Relaxed point defects in Al7BN8 (Cm)

Each is one defect in a periodic cell, named by the atoms that it adds and removes. Nearby atoms may have rearranged, and its site needn't be the most stable one. Unless it was free, the lattice is the bulk crystal's, which may come from another functional.

One interstitial P atom (Al42B6N48P, charge -2, atomic moments summing to 0.5 μB), loosely relaxed in r2SCAN:
97
Lattice="9.7652 0 0.0056 4.8826 -9.1364 0.0028 -0.0178 0 -10.5572" pbc="T T T"
Al 9.929 -9.135 -10.535
N 12.912 -6.173 -10.495
Al 5.007 -6.142 -10.512
Al 9.799 -6.126 -10.529
Al 4.91 -3.059 -10.548
Al 9.683 -0.057 -10.459
N 3.17 -0.011 -10.531
Al 7.384 -4.582 -9.811
N 10.466 -4.611 -9.678
N 10.493 -1.56 -9.691
Al 7.414 -1.547 -9.75
N 5.51 -7.663 -9.618
Al 7.38 -7.676 -9.635
N 10.426 -7.618 -9.603
Al 2.555 -4.635 -9.648
N 5.503 -4.568 -9.627
N 5.5 -1.556 -9.63
Al 2.558 -1.523 -9.648
Al 12.351 -7.752 -9.542
N 8.31 -0.456 -8.479
N 8.127 -4.872 -8.109
P 7.904 -3.023 -7.985
Al 4.874 -7.696 -7.86
Al 9.972 -4.56 -7.891
Al 9.819 -1.524 -7.944
N 7.945 -7.812 -7.788
Al 9.862 -7.606 -7.842
N 3.043 -4.614 -7.787
Al 4.951 -4.594 -7.819
Al 4.982 -1.517 -7.823
N 3.073 -1.398 -7.786
N 12.77 -7.249 -7.68
N 10.451 -9.125 -6.98
Al 12.291 -8.977 -7.024
Al 7.385 -6.187 -7.023
N 5.549 -6.128 -6.996
N 10.603 -6.064 -6.978
B 12.23 -6.018 -6.962
N 0.886 -0.025 -6.998
B 2.471 -0.019 -7.011
Al 2.542 -3.004 -6.928
N 10.485 -3.035 -6.919
N 5.492 -3.059 -6.809
B 7.002 -2.816 -6.462
N 3.001 -0.015 -5.369
N 12.911 -9.113 -5.281
Al 4.876 -6.098 -5.275
N 7.998 -6.099 -5.278
Al 9.878 -6.078 -5.258
N 12.752 -6.034 -5.344
Al 0.144 -0.007 -5.273
Al 4.882 -0.004 -5.274
N 3.063 -3.042 -5.154
Al 9.748 -3.043 -5.238
Al 4.885 -3.057 -5.095
N 7.808 -3.061 -5.141
N 5.505 -7.597 -4.35
Al 7.38 -7.604 -4.376
N 10.382 -7.629 -4.368
Al 12.267 -7.609 -4.39
Al 7.347 -1.435 -4.355
Al 7.344 -4.662 -4.311
N 5.472 -4.625 -4.305
N 10.35 -4.555 -4.322
Al 2.457 -4.544 -4.305
Al 2.465 -1.535 -4.321
N 5.468 -1.482 -4.318
N 10.364 -1.533 -4.325
Al 4.95 -7.652 -2.566
N 12.804 -7.723 -2.58
Al 9.832 -7.616 -2.589
N 7.915 -1.376 -2.575
N 7.918 -7.524 -2.543
N 7.918 -4.765 -2.523
Al 4.946 -4.599 -2.534
Al 9.832 -4.606 -2.549
N 3.04 -4.47 -2.477
N 3.035 -1.661 -2.493
Al 4.937 -1.528 -2.55
Al 9.829 -1.506 -2.55
N 10.567 -9.135 -1.763
N 10.62 -3.064 -1.757
Al 7.395 -3.049 -1.815
B 7.35 0 -1.784
N 5.712 -6.123 -1.717
B 7.365 -6.142 -1.722
N 10.438 -6.122 -1.708
Al 12.28 -6.141 -1.662
B 2.477 -3.071 -1.708
N 5.555 -3.058 -1.728
N 0.654 -0.008 -1.672
Al 2.493 -0.016 -1.673
N 7.829 -0.012 -0.338
N 7.898 -6.158 -0.193
N 8.095 -3.079 -0.163
N 3.05 -3.08 -0.131
Al 9.956 -3.073 0

One interstitial P atom (Al42B6N48P, atomic moments summing to 0.6 μB), loosely relaxed in r2SCAN:
97
Lattice="9.7652 0 0.0056 4.8826 -9.1364 0.0028 -0.0178 0 -10.5572" pbc="T T T"
N 8.04 -9.127 -10.538
Al 9.903 -9.113 -10.525
Al 5.027 -6.106 -10.525
N 12.926 -6.095 -10.535
Al 7.4 -4.543 -9.763
Al 7.39 -1.533 -9.794
Al 2.553 -4.586 -9.672
N 10.466 -4.581 -9.69
Al 2.556 -1.504 -9.675
N 10.469 -1.504 -9.693
N 5.51 -7.647 -9.619
Al 7.397 -7.645 -9.638
N 10.391 -7.574 -9.617
Al 12.277 -7.574 -9.64
N 5.504 -4.542 -9.622
N 5.501 -1.539 -9.628
N 8.154 -4.98 -8.087
N 8.16 -1.129 -8.095
P 7.838 -2.992 -8.014
Al 9.963 -4.634 -7.914
Al 9.99 -1.456 -7.915
N 7.939 -7.851 -7.777
Al 4.964 -7.603 -7.85
Al 9.844 -7.625 -7.847
N 12.822 -7.389 -7.779
N 3.046 -4.661 -7.797
Al 4.953 -4.59 -7.837
Al 4.951 -1.508 -7.839
N 3.045 -1.442 -7.798
N 5.765 -9.111 -6.989
B 7.367 -9.135 -6.983
Al 12.287 -9.008 -6.999
Al 7.405 -6.224 -6.998
N 5.566 -6.088 -6.979
N 10.646 -6.116 -6.991
B 12.249 -6.094 -6.983
Al 2.499 -3.052 -6.959
N 10.398 -3.046 -6.981
N 5.569 -0.009 -6.983
N 5.554 -3.051 -6.778
B 7.001 -3.049 -6.427
N 12.759 -6.08 -5.38
N 2.994 -0.018 -5.385
Al 5.005 -9.135 -5.262
N 12.888 -9.133 -5.264
Al 4.88 -6.095 -5.266
N 8.005 -6.102 -5.262
Al 9.887 -6.095 -5.262
Al 9.737 -3.048 -5.254
Al 4.88 -0.002 -5.267
N 7.77 -3.052 -5.163
N 3.039 -3.048 -5.199
Al 4.859 -3.049 -5.07
N 5.502 -7.594 -4.359
Al 7.382 -7.607 -4.365
N 10.385 -7.637 -4.359
Al 12.264 -7.626 -4.365
N 10.345 -4.553 -4.354
N 10.344 -1.541 -4.353
Al 7.332 -4.685 -4.283
Al 2.454 -4.559 -4.341
N 5.462 -4.617 -4.305
Al 2.453 -1.538 -4.341
N 5.463 -1.48 -4.307
Al 7.332 -1.415 -4.285
Al 4.96 -7.623 -2.579
Al 9.843 -7.602 -2.579
Al 9.839 -4.588 -2.566
Al 9.839 -1.503 -2.566
N 12.811 -7.72 -2.541
N 7.931 -7.51 -2.541
N 7.925 -4.741 -2.521
Al 4.942 -4.58 -2.532
N 3.039 -4.447 -2.516
N 3.039 -1.645 -2.516
Al 4.943 -1.511 -2.533
N 7.925 -1.352 -2.522
Al 7.399 -3.048 -1.798
N 10.625 -3.044 -1.771
N 5.556 -9.128 -1.719
Al 7.393 -9.133 -1.695
N 10.599 -9.119 -1.724
B 12.246 -9.1 -1.722
N 5.717 -6.105 -1.726
B 7.365 -6.123 -1.719
N 10.44 -6.097 -1.715
Al 12.277 -6.094 -1.691
B 2.476 -3.047 -1.738
N 5.56 -3.045 -1.724
N 12.763 -9.096 -0.196
N 7.878 -6.122 -0.195
N 3.043 -3.046 -0.151
N 8.108 -3.042 -0.154
Al 9.783 -6.08 0.007
Al 4.923 -3.044 0.003
Al 9.964 -3.044 -0.017
Al 0.023 -0.004 0

One interstitial P atom (Al42B6N48P, charge +2, atomic moments summing to 0.6 μB), loosely relaxed in r2SCAN:
97
Lattice="9.7652 0 0.0056 4.8826 -9.1364 0.0028 -0.0178 0 -10.5572" pbc="T T T"
Al 4.921 -3.046 -10.553
Al 9.921 -9.123 -10.526
Al 5.039 -6.103 -10.529
Al 7.407 -4.61 -9.773
Al 7.407 -1.48 -9.776
Al 2.56 -4.582 -9.727
N 10.472 -4.599 -9.735
Al 2.562 -1.513 -9.73
N 10.475 -1.491 -9.738
N 5.517 -7.651 -9.619
Al 7.401 -7.672 -9.649
N 10.399 -7.576 -9.617
Al 12.283 -7.556 -9.647
N 5.528 -4.537 -9.6
N 5.529 -1.552 -9.6
N 8.184 -4.84 -8.053
N 8.194 -1.249 -8.057
Al 10.06 -4.785 -7.988
Al 10.078 -1.302 -7.988
Al 9.85 -7.673 -7.852
Al 4.966 -7.554 -7.855
N 7.945 -7.806 -7.782
N 12.827 -7.423 -7.78
N 2.976 -4.654 -7.818
Al 4.929 -4.576 -7.841
Al 4.928 -1.516 -7.841
N 2.975 -1.443 -7.82
P 8.269 -3.033 -7.72
N 9.996 -3.043 -7.091
N 5.762 -9.05 -6.972
B 7.355 -9.068 -6.952
Al 12.289 -9.049 -6.989
Al 7.405 -6.178 -6.99
N 10.643 -6.172 -6.974
B 12.238 -6.154 -6.954
N 5.566 -6.051 -6.986
Al 2.504 -3.048 -7.003
N 5.567 -0.041 -6.987
N 5.608 -3.046 -6.824
B 7.02 -3.045 -6.394
N 12.755 -6.091 -5.399
N 2.991 -0.002 -5.405
Al 4.878 -6.093 -5.266
N 7.993 -6.077 -5.255
N 2.998 -3.046 -5.259
Al 4.879 0 -5.266
N 7.993 -0.017 -5.257
Al 4.986 -9.119 -5.248
Al 9.868 -6.108 -5.247
Al 9.666 -3.045 -5.176
Al 4.853 -3.047 -5.102
N 7.73 -3.048 -5.102
N 5.5 -7.585 -4.362
Al 7.378 -7.595 -4.365
N 10.383 -7.642 -4.362
Al 12.261 -7.634 -4.364
Al 2.453 -4.564 -4.357
N 10.344 -4.55 -4.377
Al 2.452 -1.528 -4.356
N 10.343 -1.539 -4.375
N 5.433 -4.607 -4.31
N 5.433 -1.486 -4.31
Al 7.301 -4.687 -4.239
Al 7.301 -1.407 -4.239
Al 4.962 -7.612 -2.586
Al 9.846 -7.614 -2.585
Al 9.843 -4.593 -2.575
Al 9.843 -1.498 -2.573
N 12.813 -7.731 -2.542
N 7.933 -7.5 -2.544
N 7.93 -4.73 -2.483
Al 4.932 -4.569 -2.53
N 3.027 -4.439 -2.533
N 3.026 -1.655 -2.533
Al 4.931 -1.522 -2.53
N 7.931 -1.364 -2.483
B 2.471 -3.049 -1.759
N 10.605 -3.046 -1.774
N 5.566 -9.121 -1.743
Al 7.401 -9.13 -1.712
N 10.605 -9.129 -1.724
B 12.246 -9.1 -1.717
N 5.723 -6.096 -1.727
B 7.364 -6.128 -1.719
N 10.449 -6.105 -1.741
Al 12.284 -6.099 -1.709
N 5.566 -3.045 -1.714
Al 7.403 -3.047 -1.735
N 12.774 -9.08 -0.176
N 7.892 -6.148 -0.179
N 3.055 -3.048 -0.167
Al 4.913 -9.116 -0.038
Al 9.795 -6.111 -0.036
N 12.96 -6.091 0.008
N 8.057 -3.045 -0.016
Al 9.947 -3.045 -0.024
N 3.195 0 0.002

One interstitial P atom (Al42B6N48P, charge +4, atomic moments summing to 0.7 μB), loosely relaxed in r2SCAN:
97
Lattice="9.7652 0 0.0056 4.8826 -9.1364 0.0028 -0.0178 0 -10.5572" pbc="T T T"
Al 5.004 -6.122 -10.553
Al 9.886 -9.106 -10.549
Al 14.623 -9.132 -10.541
Al 9.741 -6.095 -10.543
N 8.001 -3.046 -10.536
Al 9.901 -3.045 -10.535
Al 2.588 -4.552 -9.882
Al 2.588 -1.542 -9.883
Al 7.289 -4.554 -9.749
N 5.444 -4.542 -9.658
N 5.445 -1.549 -9.658
Al 7.289 -1.539 -9.749
N 5.475 -7.647 -9.599
Al 7.353 -7.643 -9.63
N 10.359 -7.58 -9.596
Al 12.237 -7.585 -9.627
N 10.446 -4.608 -9.646
N 10.446 -1.482 -9.646
P 8.876 -3.046 -8.052
N 2.954 -4.518 -8.008
N 2.956 -1.579 -8.012
Al 10.864 -4.804 -7.889
Al 4.861 -4.576 -7.909
Al 4.861 -1.516 -7.91
Al 1.101 -1.286 -7.895
Al 9.819 -7.684 -7.843
Al 4.936 -7.543 -7.846
N 7.825 -4.288 -7.776
N 7.824 -1.805 -7.776
N 7.915 -7.648 -7.711
N 12.798 -7.581 -7.708
N 10.273 -3.045 -7.084
N 5.523 -6.017 -7.008
Al 2.726 -3.047 -6.992
N 5.526 -3.045 -6.969
N 5.523 -0.074 -7.009
N 5.792 -8.938 -6.891
N 10.673 -6.288 -6.889
Al 7.37 -5.988 -6.948
Al 7.371 -0.103 -6.948
B 7.038 -3.046 -6.807
B 7.276 -8.63 -6.705
B 12.16 -6.594 -6.705
N 7.864 -9.034 -5.378
N 12.747 -6.193 -5.375
N 7.749 -3.046 -5.379
Al 9.768 -9.129 -5.261
Al 4.885 -6.099 -5.264
Al 4.956 -9.116 -5.191
Al 9.84 -6.11 -5.189
N 7.982 -6.048 -5.24
N 3.06 -3.045 -5.25
Al 4.934 -3.044 -5.176
Al 9.677 -3.044 -5.225
N 7.982 -0.042 -5.24
Al 2.451 -4.57 -4.368
N 10.343 -4.537 -4.383
N 10.343 -1.552 -4.382
Al 2.45 -1.521 -4.368
Al 12.236 -7.711 -4.283
N 5.484 -7.579 -4.329
N 10.365 -7.648 -4.327
Al 7.355 -7.515 -4.284
N 5.443 -4.599 -4.347
Al 7.313 -4.602 -4.306
N 5.445 -1.49 -4.347
Al 7.315 -1.489 -4.305
Al 4.945 -7.625 -2.553
Al 9.829 -7.601 -2.55
Al 4.93 -4.571 -2.568
Al 9.832 -4.586 -2.569
N 3.016 -4.466 -2.565
N 3.015 -1.626 -2.565
Al 4.93 -1.519 -2.568
Al 9.833 -1.504 -2.568
N 12.799 -7.773 -2.49
N 7.918 -7.455 -2.492
N 7.916 -4.699 -2.506
N 7.918 -1.393 -2.504
B 2.452 -3.047 -1.805
N 5.555 -3.045 -1.757
N 5.535 -9.135 -1.7
Al 7.37 -9.109 -1.722
N 10.593 -9.133 -1.727
B 12.212 -9.135 -1.724
N 5.71 -6.092 -1.73
B 7.329 -6.094 -1.727
N 10.418 -6.09 -1.697
Al 12.253 -6.119 -1.719
Al 7.385 -3.046 -1.735
N 10.576 -3.044 -1.748
N 3.031 -3.047 -0.304
N 12.745 -9.134 -0.08
N 7.863 -6.095 -0.083
Al 4.91 -3.046 -0.065
N 8.041 -9.091 -0.001
N 12.924 -6.138 0.001

One interstitial Cl atom (Al42B6ClN48, charge -1), loosely relaxed in r2SCAN:
97
Lattice="9.7652 0 0.0056 4.8826 -9.1364 0.0028 -0.0178 0 -10.5572" pbc="T T T"
Al 5.012 -6.109 -10.543
Al 9.772 -6.11 -10.548
N 12.885 -6.064 -10.51
Al 4.774 -3.053 -10.473
N 8.04 -3.06 -10.539
N 3.119 -0.05 -10.523
Al 4.996 -0.021 -10.531
Al 9.764 -0.041 -10.542
Al 2.528 -4.405 -9.841
N 5.599 -4.591 -9.714
Al 7.435 -4.572 -9.671
N 5.529 -1.531 -9.653
N 5.451 -7.66 -9.628
Al 7.345 -7.682 -9.641
N 10.353 -7.606 -9.612
Al 12.232 -7.604 -9.624
N 10.411 -4.596 -9.641
Al 2.571 -1.615 -9.589
Al 7.375 -1.583 -9.636
N 10.409 -1.531 -9.634
N 3.561 -3.187 -8.674
Al 5.052 -4.407 -7.978
Al 4.799 -1.62 -7.926
Al 9.855 -1.531 -7.863
N 7.842 -7.658 -7.795
Al 9.734 -7.736 -7.849
Al 4.904 -7.601 -7.844
Al 9.861 -4.613 -7.848
N 7.947 -4.47 -7.797
N 7.95 -1.72 -7.79
N 12.73 -7.692 -7.736
N 2.921 -1.074 -7.708
Cl 2.87 -5.117 -7.622
Al 2.527 -2.781 -7.098
N 5.623 -9.089 -6.983
B 7.272 -9.014 -6.974
Al 7.329 -6.059 -6.976
N 5.468 -6.024 -7.028
B 7.37 -3.053 -6.989
N 10.46 -3.068 -7.018
N 5.788 -3.027 -6.989
Al 7.311 -0.172 -6.954
N 5.475 -0.105 -7
N 10.472 -6.278 -6.931
B 12.036 -6.577 -6.768
N 7.822 -9.098 -5.358
N 3.12 -3.073 -5.351
N 7.882 -3.087 -5.377
N 12.684 -6.278 -5.304
Al 4.845 -6.13 -5.281
Al 5.006 -3.073 -5.279
Al 9.77 -3.081 -5.298
Al 4.832 -0.05 -5.278
Al 0.065 -0.018 -5.253
Al 9.796 -6.168 -5.204
N 7.938 -6.114 -5.231
N 7.956 -0.073 -5.222
Al 2.465 -4.595 -4.439
N 5.459 -4.622 -4.366
Al 7.34 -4.619 -4.352
N 10.353 -4.599 -4.392
Al 2.473 -1.557 -4.43
N 10.358 -1.572 -4.385
Al 12.203 -7.764 -4.266
N 10.327 -7.703 -4.314
N 5.45 -7.617 -4.341
Al 7.328 -7.601 -4.326
Al 7.35 -1.56 -4.338
N 5.475 -1.544 -4.349
Al 4.939 -7.656 -2.559
Al 4.929 -4.57 -2.579
Al 9.815 -4.608 -2.603
N 3.017 -4.503 -2.628
N 3.015 -1.64 -2.632
Al 4.932 -1.571 -2.571
Al 9.809 -1.535 -2.604
N 12.788 -7.794 -2.464
Al 9.803 -7.639 -2.544
N 7.893 -7.51 -2.494
N 7.899 -4.724 -2.518
N 7.9 -1.429 -2.506
B 2.426 -3.029 -1.871
N 10.538 -3.067 -1.814
N 5.693 -6.121 -1.745
B 7.336 -6.128 -1.712
N 10.423 -6.111 -1.719
Al 12.265 -6.105 -1.708
N 5.514 -3.072 -1.687
Al 7.354 -3.076 -1.678
Al 2.494 -0.053 -1.697
N 0.652 -0.039 -1.721
N 5.694 -0.026 -1.726
B 7.332 -0.029 -1.686
N 2.923 -3.009 -0.456
N 7.895 -6.138 -0.129
N 7.881 -0.018 -0.102
Al 9.928 -3.047 -0.011

One interstitial Cl atom (Al42B6ClN48, charge +1), loosely relaxed in r2SCAN:
97
Lattice="9.7652 0 0.0056 4.8826 -9.1364 0.0028 -0.0178 0 -10.5572" pbc="T T T"
N 8.016 -9.127 -10.542
Al 4.991 -6.119 -10.525
Al 9.742 -6.104 -10.53
N 12.885 -6.108 -10.536
N 8.001 -3.011 -10.517
Al 9.897 -3.036 -10.504
Al 9.725 -0.038 -10.518
Al 7.269 -1.414 -9.957
Al 2.613 -1.591 -9.822
Al 12.249 -7.6 -9.651
Al 2.483 -4.622 -9.655
N 5.44 -1.568 -9.698
N 10.512 -1.507 -9.666
N 5.455 -7.663 -9.607
Al 7.329 -7.677 -9.621
N 10.359 -7.606 -9.614
N 5.495 -4.563 -9.629
N 10.352 -4.597 -9.603
Al 7.369 -4.531 -9.622
N 7.932 -0.621 -8.458
N 3.027 -1.778 -7.994
Al 4.865 -7.629 -7.855
Al 4.945 -4.657 -7.871
Al 4.923 -1.585 -7.9
Al 9.812 -7.632 -7.846
N 12.745 -7.319 -7.769
N 3.058 -4.781 -7.815
Al 9.86 -4.587 -7.817
Al 1.032 -1.532 -7.844
N 7.903 -7.747 -7.726
N 7.895 -4.54 -7.717
Cl 8.496 -1.927 -7.626
Al 12.156 -8.878 -6.999
N 5.527 -6.139 -6.972
N 10.555 -6.113 -6.989
B 12.229 -6.065 -7.019
N 5.74 -3.133 -6.981
N 5.466 -0.048 -7.007
N 5.804 -9.041 -6.932
Al 7.352 -6.136 -6.914
Al 2.62 -3.25 -6.937
N 10.566 -3.152 -6.904
B 7.225 -3.469 -6.76
B 7.263 -8.729 -6.728
N 7.857 -9.092 -5.361
N 12.736 -6.089 -5.385
Al 4.86 -6.119 -5.255
N 7.841 -3.185 -5.338
Al 4.876 -0.017 -5.268
N 7.978 -0.014 -5.321
N 8.001 -6.132 -5.203
Al 9.882 -6.111 -5.234
N 3.168 -3.07 -5.215
Al 5.02 -3.083 -5.203
Al 9.788 -3.106 -5.24
Al 0.083 -0.022 -5.238
N 10.37 -7.66 -4.358
Al 12.246 -7.642 -4.38
Al 2.482 -1.574 -4.367
N 10.363 -1.571 -4.369
N 5.494 -1.515 -4.371
Al 7.365 -1.52 -4.395
N 5.474 -7.619 -4.332
Al 7.346 -7.576 -4.275
Al 7.369 -4.685 -4.263
Al 2.49 -4.567 -4.341
N 5.5 -4.639 -4.327
N 10.377 -4.584 -4.311
N 12.788 -7.727 -2.582
Al 4.933 -7.649 -2.555
Al 9.828 -7.609 -2.578
Al 4.945 -4.589 -2.561
Al 4.955 -1.545 -2.589
Al 9.839 -1.532 -2.574
N 7.928 -1.432 -2.58
N 7.913 -7.492 -2.478
N 7.929 -4.74 -2.459
Al 9.842 -4.606 -2.537
N 3.033 -4.472 -2.528
N 3.038 -1.651 -2.539
B 12.217 -9.074 -1.801
N 5.691 -0.002 -1.774
N 5.704 -6.115 -1.714
B 7.334 -6.114 -1.673
N 10.424 -6.119 -1.686
Al 12.262 -6.113 -1.701
B 2.462 -3.112 -1.74
N 5.563 -3.064 -1.74
Al 7.402 -3.069 -1.726
N 10.584 -3.067 -1.724
N 0.65 -0.022 -1.704
Al 2.486 -0.013 -1.704
N 12.731 -9.056 -0.332
N 3.016 -3.137 -0.224
N 7.857 -6.106 -0.064
Al 9.883 -9.114 -0.01
Al 4.896 -3.101 -0.037

One interstitial Cl atom (Al42B6ClN48, charge +3), loosely relaxed in r2SCAN:
97
Lattice="9.7652 0 0.0056 4.8826 -9.1364 0.0028 -0.0178 0 -10.5572" pbc="T T T"
Al 7.242 -4.623 -10.055
Al 2.569 -4.53 -9.871
Al 7.328 -7.685 -9.668
N 5.444 -4.559 -9.714
N 10.476 -4.621 -9.73
N 5.446 -1.551 -9.675
Al 2.438 -1.503 -9.704
Al 7.313 -1.543 -9.75
N 5.451 -7.659 -9.637
N 10.333 -7.597 -9.621
Al 12.208 -7.573 -9.647
N 10.324 -1.53 -9.649
Cl 8.183 -4.825 -8.101
Al 4.846 -4.551 -7.952
N 2.965 -4.356 -8.04
Al 9.763 -7.655 -7.873
Al 4.916 -7.623 -7.876
Al 10.712 -4.654 -7.91
N 7.837 -1.574 -7.898
Al 9.811 -1.561 -7.881
Al 4.831 -1.423 -7.949
N 7.854 -7.821 -7.8
N 2.965 -1.316 -7.84
N 12.773 -7.514 -7.75
N 5.614 -2.953 -7.082
B 7.043 -2.535 -7.116
Al 12.205 -9.126 -6.969
N 5.466 -6.053 -7.036
N 10.411 -3.069 -6.985
Al 2.529 -2.891 -7.003
N 0.76 -0.018 -7.032
B 2.41 -0.023 -7.048
N 5.497 -0.011 -7.007
Al 7.252 -6.353 -6.883
N 10.664 -6.239 -6.944
B 12.133 -6.533 -6.759
N 7.692 -3.278 -6.053
N 12.741 -6.184 -5.396
N 2.946 -0.04 -5.424
Al 4.866 -6.122 -5.287
N 3.098 -3.074 -5.272
Al 0.101 -0.027 -5.275
Al 4.839 -0.024 -5.291
N 7.981 -0.034 -5.261
N 7.988 -6.148 -5.239
Al 9.858 -6.146 -5.233
Al 4.959 -3.06 -5.235
Al 9.979 -3.105 -5.225
N 7.892 -3.011 -4.804
N 10.363 -7.686 -4.357
N 5.481 -7.617 -4.383
Al 2.504 -4.594 -4.374
N 5.491 -4.616 -4.381
N 10.393 -4.625 -4.351
Al 2.489 -1.56 -4.365
N 10.359 -1.562 -4.352
N 5.476 -1.517 -4.365
Al 7.357 -7.672 -4.347
Al 12.236 -7.686 -4.313
Al 7.344 -4.789 -4.193
Al 7.31 -1.324 -4.164
Al 4.944 -7.651 -2.592
Al 9.822 -7.636 -2.579
Al 4.933 -4.585 -2.585
Al 9.85 -4.617 -2.562
N 3.033 -4.478 -2.557
N 3.016 -1.657 -2.562
Al 4.918 -1.546 -2.578
Al 9.835 -1.518 -2.558
N 12.797 -7.77 -2.52
N 7.91 -7.533 -2.55
N 7.929 -4.763 -2.45
N 7.925 -1.349 -2.434
N 5.702 -6.122 -1.767
N 5.555 -3.064 -1.764
N 10.573 -3.061 -1.766
B 2.447 -3.024 -1.773
Al 7.39 -3.037 -1.755
B 12.216 -9.134 -1.676
B 7.348 -6.182 -1.74
N 10.426 -6.134 -1.731
Al 12.258 -6.128 -1.728
N 0.652 -0.01 -1.719
Al 2.485 -0.021 -1.717
N 5.693 -0.02 -1.744
N 2.991 -2.989 -0.258
N 7.861 -6.197 -0.213
N 12.722 -9.117 -0.109
Al 4.862 -3.023 -0.067
Al 9.862 -9.129 -0.005
Al 4.98 -6.151 -0.025
Al 9.772 -6.114 -0.019
N 12.903 -6.124 -0.007
N 8.007 -3.059 -0.019
Al 9.894 -3.08 0.002
N 3.115 -0.016 0.002
Al 9.738 -0.016 -0.007

One interstitial Cl atom (Al42B6ClN48, charge +5), loosely relaxed in r2SCAN:
97
Lattice="9.7652 0 0.0056 4.8826 -9.1364 0.0028 -0.0178 0 -10.5572" pbc="T T T"
Al 10.42 -6.084 -10.491
N 12.647 -6.118 -10.514
N 7.954 -3.09 -10.514
Al 9.84 -3.095 -10.512
N 7.912 -5.966 -10.155
Cl 5.673 -7.59 -9.693
Al 12.257 -7.751 -9.64
N 10.217 -7.655 -9.569
N 5.362 -4.544 -9.607
N 5.496 -1.584 -9.612
Al 2.433 -1.495 -9.639
Al 7.356 -1.549 -9.613
N 10.308 -1.513 -9.634
N 10.363 -4.577 -9.549
Al 2.475 -4.517 -9.527
Al 8.226 -7.902 -9.368
Al 7.162 -4.193 -9.317
N 12.876 -7.935 -7.999
Al 4.863 -4.611 -7.771
Al 9.767 -4.524 -7.795
N 7.883 -1.793 -7.788
Al 4.931 -1.534 -7.836
Al 9.793 -1.544 -7.834
N 3.019 -1.376 -7.81
N 2.971 -4.668 -7.695
N 7.874 -4.468 -7.678
N 8.041 -7.755 -7.609
Al 4.822 -7.7 -7.578
Al 10.033 -7.612 -7.637
N 5.488 -6.135 -6.984
N 5.665 -3.084 -7.016
N 10.393 -3.033 -6.969
Al 7.379 -0.175 -6.975
N 0.85 -0.041 -6.983
Al 7.34 -6.128 -6.94
N 10.603 -5.997 -6.923
B 7.311 -3.063 -6.928
Al 2.451 -2.956 -6.931
B 2.459 -0.061 -6.917
N 5.558 -0.072 -6.938
B 12.071 -5.688 -6.732
N 12.697 -6.032 -5.385
N 7.826 -3.036 -5.388
N 2.958 -0.054 -5.377
Al 4.84 -6.079 -5.251
Al 4.965 -3.036 -5.263
Al 9.722 -3.046 -5.26
N 8.004 -0.027 -5.259
N 7.956 -6.096 -5.228
Al 9.809 -6.079 -5.184
N 3.099 -3.04 -5.231
Al 0.101 -0.054 -5.23
Al 4.85 -0.041 -5.248
Al 7.311 -7.631 -4.455
Al 12.209 -7.665 -4.425
N 5.44 -7.602 -4.388
N 10.338 -7.644 -4.377
N 5.454 -4.584 -4.378
Al 7.312 -4.574 -4.442
Al 7.337 -1.502 -4.356
Al 2.436 -4.489 -4.324
N 10.33 -4.54 -4.322
Al 2.456 -1.575 -4.335
N 10.357 -1.578 -4.341
N 5.466 -1.524 -4.342
N 12.749 -7.768 -2.558
Al 4.878 -7.69 -2.644
Al 9.787 -7.64 -2.622
N 7.838 -7.521 -2.62
N 7.843 -4.713 -2.58
Al 9.789 -4.579 -2.573
Al 4.889 -4.499 -2.649
Al 4.896 -1.566 -2.6
Al 9.805 -1.568 -2.608
N 2.995 -4.457 -2.49
N 2.984 -1.688 -2.49
N 7.889 -1.429 -2.52
B 7.202 -6.126 -2.151
N 5.624 -6.096 -1.82
Al 12.21 -6.128 -1.825
B 7.29 -0.05 -1.812
N 0.624 -0.028 -1.757
N 5.675 -0.022 -1.805
N 10.342 -6.125 -1.717
N 5.488 -3.062 -1.698
N 10.534 -3.075 -1.701
B 2.4 -3.046 -1.696
Al 7.318 -3.046 -1.696
Al 2.458 -0.033 -1.718
N 7.794 -6.102 -0.73
Al 4.771 -5.851 -0.16
Al 9.608 -0.257 -0.165
N 7.775 -0.049 -0.211
N 2.936 -3.053 -0.088
Al 5.101 -0.127 -0.072
Al 4.813 -3 -0.004
N 3.2 -0.049 -0.021
